Relaxed structures: Fd-3m ScNi2(100) on Pna21 ZnSiN2(100)

4 cells of ScNi2(100) on 3 of ZnSiN2(100), with [011] along [001]; the film is strained by +3.8% and −3.1% in the plane and −0.1% along its normal. The learned potential PET-MAD placed the film on the substrate, for up to three pairs of terminations. DFT then relaxed up to 6 Å on each side of the interface, with the rest of the substrate held and the rest of the film rigid, and the same atoms of each slab alone.

The strained slab of Fd-3m ScNi2(100) alone (56 Ni and 28 Sc atoms), relaxed in r2SCAN+rVV10:
84
Lattice="5.0186 0 0 0 18.733 0 0 0 24" pbc="T T F"
Ni 1.14 1.518 6.603
Ni 1.14 3.91 6.603
Ni 1.14 6.201 6.603
Ni 1.14 8.593 6.603
Ni 1.14 10.884 6.603
Ni 1.14 13.277 6.603
Ni 1.14 15.567 6.603
Ni 1.14 17.96 6.603
Sc 3.65 0.371 7.162
Sc 3.65 5.054 7.162
Sc 3.65 9.738 7.162
Sc 3.65 14.421 7.162
Ni 2.396 2.713 8.166
Ni 4.904 2.713 8.166
Ni 2.396 7.397 8.166
Ni 4.904 7.397 8.166
Ni 2.396 12.08 8.166
Ni 4.904 12.08 8.166
Ni 2.396 16.763 8.166
Ni 4.904 16.763 8.166
Sc 1.14 0.372 8.922
Sc 1.14 5.055 8.922
Sc 1.14 9.739 8.922
Sc 1.14 14.422 8.922
Ni 3.65 1.547 9.817
Ni 3.65 3.879 9.818
Ni 3.65 6.23 9.817
Ni 3.65 8.562 9.818
Ni 3.65 10.914 9.817
Ni 3.65 13.246 9.818
Ni 3.65 15.597 9.817
Ni 3.65 17.929 9.818
Sc 1.14 2.713 10.715
Sc 1.14 7.397 10.715
Sc 1.14 12.08 10.715
Sc 1.14 16.763 10.715
Ni 2.398 0.372 11.522
Ni 4.902 0.372 11.522
Ni 2.398 5.055 11.522
Ni 4.902 5.055 11.522
Ni 2.398 9.738 11.522
Ni 4.902 9.738 11.522
Ni 2.398 14.421 11.522
Ni 4.902 14.421 11.522
Sc 3.649 2.714 12.326
Sc 3.649 7.397 12.326
Sc 3.649 12.081 12.326
Sc 3.649 16.764 12.326
Ni 1.14 1.548 13.224
Ni 1.141 3.877 13.226
Ni 1.14 6.231 13.224
Ni 1.141 8.561 13.226
Ni 1.14 10.915 13.224
Ni 1.141 13.244 13.226
Ni 1.14 15.598 13.224
Ni 1.141 17.927 13.226
Sc 3.648 0.372 14.079
Sc 3.648 5.055 14.079
Sc 3.648 9.738 14.079
Sc 3.648 14.421 14.079
Ni 2.383 2.711 14.972
Ni 4.908 2.715 14.966
Ni 2.383 7.394 14.972
Ni 4.908 7.398 14.966
Ni 2.383 12.078 14.972
Ni 4.908 12.081 14.966
Ni 2.383 16.761 14.972
Ni 4.908 16.764 14.966
Sc 1.138 0.368 15.623
Sc 1.138 5.052 15.623
Sc 1.138 9.735 15.623
Sc 1.138 14.418 15.623
Ni 3.657 1.501 16.594
Ni 3.649 3.923 16.596
Ni 3.657 6.184 16.594
Ni 3.649 8.606 16.596
Ni 3.657 10.867 16.594
Ni 3.649 13.289 16.596
Ni 3.657 15.551 16.594
Ni 3.649 17.973 16.596
Sc 1.137 2.707 17.388
Sc 1.137 7.39 17.388
Sc 1.137 12.073 17.388
Sc 1.137 16.757 17.388
